Relaxed structures from a DFT study of the reaction O-H* + O-GaMe2* → (O)2GaMe* + CH4 (later ligand exchange; following O-H* + GaMe3 → O-GaMe2* + CH4; the grafted Ga is bonded to one O and one OH of the surface) on hydroxylated α-Al2O3(0001), with 15.3 bridging OH per nm²

They can include metastable forms and reference structures, such as a clean host or a free molecule. Learned potentials proposed many of the starting structures, and made any amorphous part.

A slab (Al49C2GaH26O84), relaxed in r2SCAN+rVV10 with the first 35 atoms held:
162
Lattice="12.5758 0 0 -6.2879 10.891 0 0 0 27.5" pbc="T T F"
Al 0.001 0 6
Al 8.085 1.556 6
Al 3.594 3.112 6
Al -0.897 4.668 6
Al 7.187 6.224 6
Al 2.696 7.78 6
Al -1.796 9.335 6
O 11.002 0.59 6.137
O 1.299 1.069 6.137
O 3.871 1.453 6.137
O 6.511 2.146 6.137
O 9.383 2.625 6.137
O -0.621 3.009 6.137
O 2.019 3.702 6.137
O 4.892 4.181 6.137
O 7.464 4.565 6.137
O -2.472 5.258 6.137
O 0.401 5.737 6.137
O 2.972 6.121 6.137
O 5.612 6.814 6.137
O -4.091 7.293 6.137
O -1.519 7.677 6.137
O 1.121 8.369 6.137
O 3.994 8.848 6.137
O 6.565 9.233 6.137
O -3.37 9.925 6.137
O -0.498 10.404 6.137
O 2.074 10.788 6.137
Al 5.39 1.038 7.002
Al 0.899 2.594 7.002
Al 8.984 4.149 7.002
Al 4.492 5.705 7.002
Al 0.001 7.261 7.002
Al -4.49 8.817 7.002
Al 3.594 10.373 7.002
Al 2.695 0.519 7.282
Al 10.78 2.073 7.28
Al 6.289 3.631 7.28
Al 1.798 5.189 7.282
Al -2.695 6.743 7.279
Al 5.39 8.299 7.281
Al 0.9 9.853 7.281
O 4.275 0.067 8.284
O 6.788 0.559 8.278
O 9.598 0.932 8.278
O -0.213 1.621 8.278
O 2.298 2.12 8.287
O 5.107 2.491 8.285
O 7.868 3.175 8.281
O 10.379 3.67 8.272
O 0.619 4.045 8.281
O 3.379 4.73 8.284
O 5.889 5.222 8.279
O 8.697 5.599 8.277
O -1.117 6.289 8.274
O 1.4 6.784 8.279
O 4.207 7.153 8.28
O 6.972 7.845 8.278
O -3.092 8.34 8.277
O -0.284 8.712 8.279
O 2.476 9.4 8.279
O 4.993 9.894 8.275
O -4.773 10.27 8.279
Al 0.001 0 9.15
Al -0.902 4.666 9.139
Al 7.188 6.223 9.149
Al 8.087 1.551 9.151
Al 3.597 3.112 9.155
Al 2.697 7.781 9.165
Al -1.796 9.333 9.153
Al 5.39 1.033 9.613
Al 0.899 2.598 9.616
Al 8.977 4.146 9.609
Al 4.491 5.708 9.609
Al -0.005 7.267 9.606
Al -4.491 8.817 9.61
Al 3.59 10.367 9.612
O -0.635 3.226 10.442
O 0.199 5.634 10.446
O 8.36 0.117 10.463
O 11.188 0.475 10.463
O 1.117 0.97 10.471
O 3.867 1.676 10.469
O 6.695 2.031 10.468
O 9.194 2.516 10.464
O 2.215 3.605 10.496
O 4.698 4.083 10.494
O 7.462 4.786 10.465
O -2.294 5.143 10.462
O 2.97 6.326 10.464
O 5.807 6.7 10.453
O 8.304 7.187 10.464
O -1.522 7.898 10.461
O 1.305 8.243 10.475
O 3.799 8.739 10.456
O 6.567 9.46 10.458
O -3.184 9.811 10.47
O -0.681 10.295 10.469
Al 2.697 0.509 11.39
Al 10.778 2.066 11.382
Al 6.299 3.625 11.385
Al 1.758 5.22 11.365
Al -2.688 6.737 11.388
Al 5.388 8.304 11.367
Al 0.91 9.841 11.39
Al 12.555 0.02 11.724
Al 8.064 1.568 11.724
Al 3.575 3.109 11.732
Al -0.929 4.673 11.7
Al 7.168 6.251 11.717
Al -1.809 9.348 11.725
Al 2.655 7.757 11.764
O 0.628 4.174 12.496
O 4.255 7.327 12.508
O 6.942 0.434 12.613
H 4.834 0.586 12.646
O 9.606 1.096 12.563
O -0.424 1.543 12.623
O 2.459 1.998 12.635
H 0.323 2.165 12.637
O 5.126 2.644 12.562
O 7.663 3.095 12.628
O -2.046 3.55 12.602
O 6.036 5.114 12.61
H 4.096 5.182 12.631
O 8.705 5.766 12.567
O -1.307 6.192 12.62
H -0.54 6.791 12.649
O 6.768 7.77 12.618
O -2.932 8.214 12.613
H 7.521 8.383 12.647
O -0.266 8.864 12.564
O 2.275 9.306 12.634
O 5.138 9.783 12.6
H 3.043 9.901 12.649
O -4.766 10.435 12.567
O -2.214 10.871 12.629
H 8.42 3.705 12.651
O 1.636 6.583 12.678
O 3.279 4.648 12.756
H 7.34 0.144 13.437
H 2.867 1.686 13.446
H -1.663 3.271 13.437
H 0.69 4.374 13.434
H 6.429 4.829 13.438
H 4.452 7.505 13.426
H -2.535 7.93 13.44
H 5.505 9.484 13.435
H 9.784 1.335 13.472
H 5.317 2.85 13.476
H 8.867 6.028 13.473
H -0.083 9.089 13.475
H -4.607 10.681 13.478
Ga 2.367 5.799 14.204
H 4.741 6.458 15.058
H 1.208 3.643 15.196
H 0.059 4.994 15.175
H 3.611 7.817 15.235
C 1.11 4.725 15.322
C 3.712 6.73 15.314
H 1.352 4.947 16.364
H 3.557 6.467 16.362

A slab (Al49CGaH22O84), relaxed in r2SCAN+rVV10 with the first 35 atoms held:
157
Lattice="12.5758 0 0 -6.2879 10.891 0 0 0 27.5" pbc="T T F"
Al 0.001 0 6
Al 8.085 1.556 6
Al 3.594 3.112 6
Al -0.897 4.668 6
Al 7.187 6.224 6
Al 2.696 7.78 6
Al -1.796 9.335 6
O 11.002 0.59 6.137
O 1.299 1.069 6.137
O 3.871 1.453 6.137
O 6.511 2.146 6.137
O 9.383 2.625 6.137
O -0.621 3.009 6.137
O 2.019 3.702 6.137
O 4.892 4.181 6.137
O 7.464 4.565 6.137
O -2.472 5.258 6.137
O 0.401 5.737 6.137
O 2.972 6.121 6.137
O 5.612 6.814 6.137
O -4.091 7.293 6.137
O -1.519 7.677 6.137
O 1.121 8.369 6.137
O 3.994 8.848 6.137
O 6.565 9.233 6.137
O -3.37 9.925 6.137
O -0.498 10.404 6.137
O 2.074 10.788 6.137
Al 5.39 1.038 7.002
Al 0.899 2.594 7.002
Al 8.984 4.149 7.002
Al 4.492 5.705 7.002
Al 0.001 7.261 7.002
Al -4.49 8.817 7.002
Al 3.594 10.373 7.002
Al 2.694 0.518 7.281
Al 10.78 2.074 7.281
Al 6.291 3.63 7.281
Al 1.796 5.188 7.279
Al -2.694 6.743 7.279
Al 5.39 8.298 7.283
Al 0.901 9.855 7.28
O 4.275 0.069 8.282
O 6.79 0.559 8.279
O 9.6 0.932 8.279
O -0.214 1.619 8.281
O 2.298 2.116 8.281
O 5.11 2.491 8.283
O 7.869 3.175 8.282
O 10.38 3.668 8.276
O 0.615 4.043 8.281
O 3.38 4.729 8.28
O 5.891 5.224 8.283
O 8.699 5.599 8.279
O -1.122 6.292 8.268
O 1.402 6.786 8.275
O 4.21 7.155 8.28
O 6.971 7.843 8.281
O -3.094 8.341 8.277
O -0.286 8.716 8.277
O 2.48 9.401 8.281
O 4.993 9.892 8.28
O -4.775 10.268 8.279
Al 3.599 3.108 9.147
Al 8.091 1.552 9.152
Al -0.911 4.669 9.151
Al 7.193 6.222 9.153
Al 2.7 7.783 9.164
Al -1.801 9.338 9.151
Al 6.289 10.887 9.153
Al 5.394 1.035 9.613
Al 0.892 2.589 9.61
Al 8.982 4.147 9.617
Al 4.502 5.705 9.606
Al -0.013 7.282 9.594
Al -4.494 8.815 9.613
Al 3.594 10.365 9.618
O 0.179 5.64 10.408
O 8.364 0.116 10.465
O 11.189 0.477 10.471
O 1.118 0.966 10.468
O 3.87 1.678 10.463
O 6.698 2.032 10.469
O 9.199 2.517 10.469
O -0.619 3.229 10.462
O 2.217 3.598 10.47
O 4.699 4.084 10.492
O 7.462 4.786 10.466
O -2.288 5.134 10.474
O 2.978 6.325 10.451
O 5.801 6.699 10.47
O 8.302 7.184 10.466
O -1.526 7.902 10.456
O 1.307 8.248 10.463
O 3.803 8.733 10.474
O 6.565 9.456 10.466
O -3.187 9.814 10.468
O -0.682 10.297 10.467
Al 1.728 5.214 11.244
Al 2.698 0.513 11.386
Al 10.785 2.076 11.392
Al 6.3 3.626 11.391
Al -2.685 6.728 11.383
Al 5.386 8.295 11.39
Al 0.91 9.84 11.385
Al 12.556 0.023 11.727
Al 8.068 1.568 11.725
Al 3.581 3.12 11.722
Al 7.169 6.245 11.725
Al -1.815 9.349 11.722
Al -0.878 4.672 11.754
Al 2.65 7.748 11.773
O 6.945 0.433 12.611
H 4.835 0.588 12.644
O 9.61 1.099 12.57
O -0.413 1.547 12.628
O 2.464 2.001 12.623
O 5.126 2.643 12.563
O 7.669 3.092 12.631
O -2.022 3.553 12.627
O 0.67 4.257 12.579
O 6.048 5.106 12.621
O 8.711 5.763 12.57
O -1.303 6.219 12.612
O 1.581 6.593 12.595
H -0.551 6.839 12.609
O 4.232 7.304 12.57
O 6.769 7.766 12.629
O -2.939 8.217 12.608
H 7.523 8.379 12.648
O -0.271 8.867 12.559
O 2.271 9.302 12.635
O 5.143 9.778 12.613
O -4.764 10.438 12.57
O -2.214 10.873 12.627
H 0.323 2.184 12.662
H 8.425 3.704 12.655
H 3.964 5.27 12.743
H 3.035 9.902 12.651
O 3.233 4.617 12.763
H 7.343 0.14 13.434
H 2.886 1.684 13.427
H -1.604 3.263 13.442
H 6.462 4.816 13.437
H -2.539 7.929 13.432
H 5.538 9.49 13.44
H 9.776 1.362 13.475
H 5.305 2.881 13.472
H 8.877 6.029 13.474
H 4.381 7.566 13.478
H -0.085 9.093 13.469
H -4.605 10.703 13.476
Ga 1.629 5.221 13.807
C 1.701 5.173 15.732
H 1.917 4.161 16.077
H 2.476 5.842 16.106
H 0.745 5.484 16.154

A slab (Al49CGaH22O84), relaxed in r2SCAN+rVV10 with the first 35 atoms held:
157
Lattice="12.5758 0 0 -6.2879 10.891 0 0 0 27.5" pbc="T T F"
Al 0.001 0 6
Al 8.085 1.556 6
Al 3.594 3.112 6
Al -0.897 4.668 6
Al 7.187 6.224 6
Al 2.696 7.78 6
Al -1.796 9.335 6
O 11.002 0.59 6.137
O 1.299 1.069 6.137
O 3.871 1.453 6.137
O 6.511 2.146 6.137
O 9.383 2.625 6.137
O -0.621 3.009 6.137
O 2.019 3.702 6.137
O 4.892 4.181 6.137
O 7.464 4.565 6.137
O -2.472 5.258 6.137
O 0.401 5.737 6.137
O 2.972 6.121 6.137
O 5.612 6.814 6.137
O -4.091 7.293 6.137
O -1.519 7.677 6.137
O 1.121 8.369 6.137
O 3.994 8.848 6.137
O 6.565 9.233 6.137
O -3.37 9.925 6.137
O -0.498 10.404 6.137
O 2.074 10.788 6.137
Al 5.39 1.038 7.002
Al 0.899 2.594 7.002
Al 8.984 4.149 7.002
Al 4.492 5.705 7.002
Al 0.001 7.261 7.002
Al -4.49 8.817 7.002
Al 3.594 10.373 7.002
Al 2.697 0.521 7.281
Al 10.779 2.075 7.281
Al 6.288 3.63 7.282
Al 1.797 5.186 7.281
Al -2.694 6.741 7.28
Al 5.391 8.298 7.279
Al 0.897 9.855 7.281
O 4.274 0.065 8.28
O 6.789 0.556 8.275
O 9.598 0.93 8.278
O -0.217 1.622 8.28
O 2.297 2.118 8.282
O 5.104 2.488 8.276
O 7.869 3.176 8.277
O 10.382 3.671 8.276
O 0.614 4.045 8.279
O 3.374 4.735 8.283
O 5.888 5.23 8.278
O 8.699 5.6 8.277
O -1.115 6.289 8.279
O 1.399 6.781 8.278
O 4.207 7.159 8.279
O 6.969 7.843 8.283
O -3.093 8.339 8.278
O -0.285 8.711 8.277
O 2.484 9.398 8.286
O 4.992 9.892 8.284
O -4.773 10.269 8.275
Al 0.007 0.005 9.144
Al 8.083 1.554 9.149
Al -0.898 4.667 9.149
Al 2.695 7.771 9.145
Al 3.596 3.111 9.163
Al 7.19 6.218 9.155
Al -1.794 9.336 9.153
Al 5.383 1.042 9.612
Al 0.9 2.601 9.616
Al 8.977 4.148 9.612
Al 4.481 5.697 9.61
Al -0.011 7.259 9.611
Al -4.482 8.813 9.605
Al 3.59 10.374 9.612
O 6.576 9.466 10.449
O 8.359 0.118 10.46
O 11.186 0.473 10.473
O 1.111 0.968 10.465
O 3.868 1.677 10.468
O 6.695 2.029 10.459
O 9.201 2.514 10.457
O -0.623 3.232 10.464
O 2.197 3.596 10.482
O 4.702 4.069 10.454
O 7.457 4.786 10.456
O -2.291 5.146 10.463
O 0.212 5.635 10.466
O 2.979 6.359 10.474
O 5.771 6.709 10.474
O 8.288 7.183 10.465
O -1.529 7.899 10.461
O 1.296 8.27 10.453
O 3.814 8.742 10.5
O -3.189 9.813 10.468
O -0.692 10.299 10.462
Al 5.43 8.316 11.324
Al 2.699 0.521 11.388
Al 10.777 2.075 11.387
Al 6.289 3.617 11.402
Al 1.791 5.188 11.409
Al -2.703 6.739 11.392
Al 0.882 9.867 11.382
Al -0.02 0.035 11.718
Al 8.064 1.578 11.717
Al 3.571 3.143 11.746
Al -0.933 4.687 11.713
Al 7.155 6.211 11.737
Al 2.609 7.808 11.705
Al -1.825 9.352 11.727
O 6.925 0.448 12.59
O 9.604 1.081 12.563
O -0.43 1.54 12.632
O 2.442 1.988 12.61
O 5.111 2.652 12.584
O 7.66 3.085 12.608
O 10.519 3.55 12.603
O 0.586 4.228 12.606
O 3.216 4.65 12.62
O 6.043 5.081 12.601
H 5.111 5.328 12.56
O 8.702 5.757 12.555
O -1.323 6.209 12.625
H -0.566 6.82 12.649
O 6.746 7.756 12.6
O -2.956 8.22 12.606
H 7.515 8.352 12.631
O -0.275 8.868 12.553
O 2.261 9.335 12.621
O 5.173 9.745 12.628
H 2.981 9.989 12.626
O -4.776 10.43 12.567
O -2.222 10.871 12.63
H 4.812 0.603 12.665
H 0.319 2.159 12.68
H 8.384 3.727 12.673
O 1.637 6.632 12.675
O 4.142 7.37 12.784
H 7.274 0.184 13.444
H 2.844 1.714 13.439
H 5.334 3.033 13.437
H -1.655 3.277 13.431
H -2.583 7.927 13.441
H 4.283 8.097 13.403
H 5.705 9.465 13.38
H 9.763 1.353 13.467
H 0.637 4.668 13.457
H 8.834 5.933 13.486
H -0.082 9.072 13.467
H -4.6 10.706 13.467
Ga 3.005 6.023 13.767
C 3.244 6.085 15.683
H 3.751 5.185 16.029
H 3.848 6.947 15.965
H 2.282 6.162 16.19

A slab (Al49CGaH22O84), relaxed in r2SCAN+rVV10 with the first 35 atoms held:
157
Lattice="12.5758 0 0 -6.2879 10.891 0 0 0 27.5" pbc="T T F"
Al 0.001 0 6
Al 8.085 1.556 6
Al 3.594 3.112 6
Al -0.897 4.668 6
Al 7.187 6.224 6
Al 2.696 7.78 6
Al -1.796 9.335 6
O 11.002 0.59 6.137
O 1.299 1.069 6.137
O 3.871 1.453 6.137
O 6.511 2.146 6.137
O 9.383 2.625 6.137
O -0.621 3.009 6.137
O 2.019 3.702 6.137
O 4.892 4.181 6.137
O 7.464 4.565 6.137
O -2.472 5.258 6.137
O 0.401 5.737 6.137
O 2.972 6.121 6.137
O 5.612 6.814 6.137
O -4.091 7.293 6.137
O -1.519 7.677 6.137
O 1.121 8.369 6.137
O 3.994 8.848 6.137
O 6.565 9.233 6.137
O -3.37 9.925 6.137
O -0.498 10.404 6.137
O 2.074 10.788 6.137
Al 5.39 1.038 7.002
Al 0.899 2.594 7.002
Al 8.984 4.149 7.002
Al 4.492 5.705 7.002
Al 0.001 7.261 7.002
Al -4.49 8.817 7.002
Al 3.594 10.373 7.002
Al 2.694 0.518 7.281
Al 10.78 2.074 7.282
Al 6.291 3.63 7.281
Al 1.796 5.188 7.279
Al -2.694 6.743 7.279
Al 5.39 8.298 7.283
Al 0.901 9.854 7.28
O 4.275 0.069 8.282
O 6.79 0.559 8.279
O 9.6 0.932 8.279
O -0.215 1.619 8.281
O 2.298 2.116 8.281
O 5.11 2.491 8.283
O 7.869 3.175 8.282
O 10.38 3.668 8.276
O 0.615 4.043 8.281
O 3.38 4.729 8.28
O 5.891 5.224 8.283
O 8.699 5.599 8.279
O -1.122 6.292 8.268
O 1.402 6.785 8.275
O 4.21 7.155 8.28
O 6.971 7.843 8.281
O -3.094 8.341 8.277
O -0.286 8.716 8.277
O 2.48 9.401 8.281
O 4.993 9.892 8.28
O -4.775 10.268 8.279
Al 3.599 3.108 9.146
Al 8.091 1.552 9.152
Al -0.911 4.669 9.152
Al 7.193 6.222 9.153
Al 2.7 7.783 9.164
Al -1.801 9.338 9.151
Al -6.287 10.887 9.153
Al 5.394 1.035 9.613
Al 0.892 2.589 9.61
Al 8.983 4.147 9.617
Al 4.501 5.706 9.606
Al -0.012 7.282 9.594
Al -4.494 8.815 9.613
Al 3.594 10.365 9.618
O 0.18 5.64 10.409
O 8.364 0.116 10.465
O 11.189 0.477 10.471
O 1.118 0.966 10.468
O 3.87 1.678 10.463
O 6.698 2.032 10.469
O 9.199 2.517 10.469
O -0.618 3.229 10.462
O 2.217 3.598 10.47
O 4.699 4.084 10.492
O 7.462 4.786 10.466
O -2.288 5.134 10.474
O 2.978 6.325 10.451
O 5.801 6.699 10.47
O 8.302 7.184 10.466
O -1.526 7.902 10.456
O 1.307 8.248 10.463
O 3.803 8.733 10.475
O 6.565 9.456 10.466
O -3.187 9.814 10.468
O -0.682 10.297 10.467
Al 1.73 5.214 11.245
Al 2.698 0.513 11.386
Al 10.785 2.077 11.392
Al 6.3 3.627 11.391
Al -2.685 6.728 11.383
Al 5.386 8.295 11.39
Al 0.91 9.84 11.385
Al 12.556 0.023 11.727
Al 8.069 1.568 11.725
Al 3.581 3.119 11.722
Al 7.169 6.245 11.725
Al -1.815 9.349 11.723
Al -0.878 4.672 11.754
Al 2.65 7.749 11.773
O 6.945 0.433 12.61
H 4.836 0.587 12.644
O 9.61 1.099 12.57
O -0.413 1.547 12.629
O 2.465 2.001 12.624
O 5.126 2.644 12.563
O 7.669 3.092 12.631
O -2.022 3.553 12.627
O 0.669 4.258 12.58
O 6.048 5.107 12.621
O 8.711 5.763 12.571
O -1.303 6.219 12.612
O 1.58 6.594 12.595
H -0.551 6.839 12.608
O 4.231 7.304 12.57
O 6.769 7.766 12.629
O -2.939 8.217 12.608
H 7.523 8.379 12.649
O -0.271 8.867 12.559
O 2.27 9.302 12.636
O 5.143 9.777 12.613
O -4.764 10.438 12.571
O -2.214 10.874 12.627
H 0.323 2.184 12.663
H 8.424 3.705 12.656
H 3.962 5.271 12.74
H 3.035 9.903 12.652
O 3.231 4.618 12.759
H 7.341 0.141 13.435
H 2.888 1.684 13.426
H -1.603 3.264 13.442
H 6.46 4.817 13.438
H -2.538 7.929 13.432
H 5.538 9.49 13.44
H 9.775 1.363 13.475
H 5.305 2.881 13.472
H 8.877 6.03 13.474
H 4.38 7.566 13.479
H -0.083 9.09 13.47
H -4.606 10.705 13.476
Ga 1.629 5.222 13.807
C 1.709 5.177 15.733
H 1.763 4.147 16.085
H 2.587 5.715 16.092
H 0.821 5.642 16.16

A slab (Al49CGaH22O84), relaxed in r2SCAN+rVV10 with the first 35 atoms held:
157
Lattice="12.5758 0 0 -6.2879 10.891 0 0 0 27.5" pbc="T T F"
Al 0.001 0 6
Al 8.085 1.556 6
Al 3.594 3.112 6
Al -0.897 4.668 6
Al 7.187 6.224 6
Al 2.696 7.78 6
Al -1.796 9.335 6
O 11.002 0.59 6.137
O 1.299 1.069 6.137
O 3.871 1.453 6.137
O 6.511 2.146 6.137
O 9.383 2.625 6.137
O -0.621 3.009 6.137
O 2.019 3.702 6.137
O 4.892 4.181 6.137
O 7.464 4.565 6.137
O -2.472 5.258 6.137
O 0.401 5.737 6.137
O 2.972 6.121 6.137
O 5.612 6.814 6.137
O -4.091 7.293 6.137
O -1.519 7.677 6.137
O 1.121 8.369 6.137
O 3.994 8.848 6.137
O 6.565 9.233 6.137
O -3.37 9.925 6.137
O -0.498 10.404 6.137
O 2.074 10.788 6.137
Al 5.39 1.038 7.002
Al 0.899 2.594 7.002
Al 8.984 4.149 7.002
Al 4.492 5.705 7.002
Al 0.001 7.261 7.002
Al -4.49 8.817 7.002
Al 3.594 10.373 7.002
Al 2.694 0.518 7.281
Al 10.78 2.074 7.282
Al 6.291 3.63 7.281
Al 1.796 5.188 7.279
Al -2.694 6.743 7.279
Al 5.39 8.298 7.283
Al 0.901 9.854 7.28
O 4.275 0.069 8.282
O 6.79 0.559 8.279
O 9.6 0.932 8.279
O -0.214 1.619 8.281
O 2.298 2.116 8.28
O 5.11 2.491 8.283
O 7.869 3.175 8.282
O 10.38 3.668 8.276
O 0.615 4.043 8.281
O 3.38 4.729 8.28
O 5.891 5.224 8.283
O 8.699 5.599 8.279
O -1.122 6.292 8.268
O 1.402 6.785 8.275
O 4.21 7.155 8.28
O 6.971 7.843 8.281
O -3.094 8.341 8.277
O -0.286 8.716 8.277
O 2.48 9.401 8.281
O 4.993 9.892 8.28
O -4.775 10.268 8.279
Al 3.599 3.108 9.146
Al 8.091 1.552 9.152
Al -0.911 4.669 9.152
Al 7.193 6.222 9.153
Al 2.699 7.783 9.164
Al -1.801 9.338 9.151
Al 6.289 10.887 9.154
Al 5.394 1.035 9.613
Al 0.892 2.589 9.61
Al 8.983 4.147 9.617
Al 4.501 5.706 9.606
Al -0.012 7.282 9.594
Al -4.494 8.815 9.613
Al 3.594 10.365 9.618
O 0.18 5.64 10.409
O 8.364 0.116 10.465
O 11.189 0.477 10.471
O 1.118 0.966 10.468
O 3.87 1.678 10.463
O 6.698 2.032 10.469
O 9.199 2.517 10.469
O -0.618 3.229 10.462
O 2.217 3.598 10.469
O 4.699 4.084 10.492
O 7.462 4.786 10.466
O -2.287 5.134 10.474
O 2.978 6.325 10.451
O 5.801 6.699 10.47
O 8.302 7.184 10.466
O -1.526 7.902 10.456
O 1.307 8.248 10.463
O 3.803 8.733 10.475
O 6.565 9.456 10.466
O -3.187 9.814 10.468
O -0.682 10.297 10.467
Al 1.73 5.213 11.245
Al 2.698 0.513 11.386
Al 10.785 2.077 11.392
Al 6.3 3.627 11.391
Al -2.684 6.728 11.383
Al 5.386 8.295 11.39
Al 0.91 9.84 11.385
Al 12.556 0.023 11.727
Al 8.069 1.568 11.725
Al 3.581 3.12 11.722
Al 7.169 6.245 11.725
Al -1.815 9.349 11.723
Al -0.878 4.672 11.754
Al 2.649 7.749 11.773
O 6.945 0.433 12.61
H 4.835 0.588 12.644
O 9.61 1.099 12.57
O -0.413 1.547 12.629
O 2.464 2.001 12.623
O 5.126 2.644 12.563
O 7.669 3.092 12.631
O -2.022 3.553 12.627
O 0.669 4.257 12.581
O 6.048 5.107 12.621
O 8.711 5.763 12.57
O -1.303 6.22 12.612
O 1.58 6.594 12.596
H -0.551 6.838 12.608
O 4.231 7.304 12.57
O 6.769 7.766 12.629
O -2.939 8.217 12.608
H 7.523 8.379 12.648
O -0.271 8.867 12.559
O 2.27 9.302 12.636
O 5.143 9.777 12.613
O -4.764 10.438 12.57
O -2.214 10.874 12.627
H 0.324 2.184 12.663
H 8.424 3.705 12.656
H 3.961 5.273 12.738
H 3.035 9.903 12.652
O 3.231 4.619 12.758
H 7.341 0.141 13.435
H 2.883 1.686 13.428
H -1.603 3.263 13.442
H 6.46 4.817 13.438
H -2.538 7.929 13.432
H 5.538 9.49 13.44
H 9.776 1.363 13.475
H 5.305 2.88 13.472
H 8.877 6.029 13.474
H 4.381 7.564 13.479
H -0.081 9.088 13.47
H -4.604 10.7 13.476
Ga 1.628 5.222 13.808
C 1.708 5.174 15.733
H 2.091 4.211 16.07
H 2.362 5.961 16.11
H 0.715 5.318 16.158
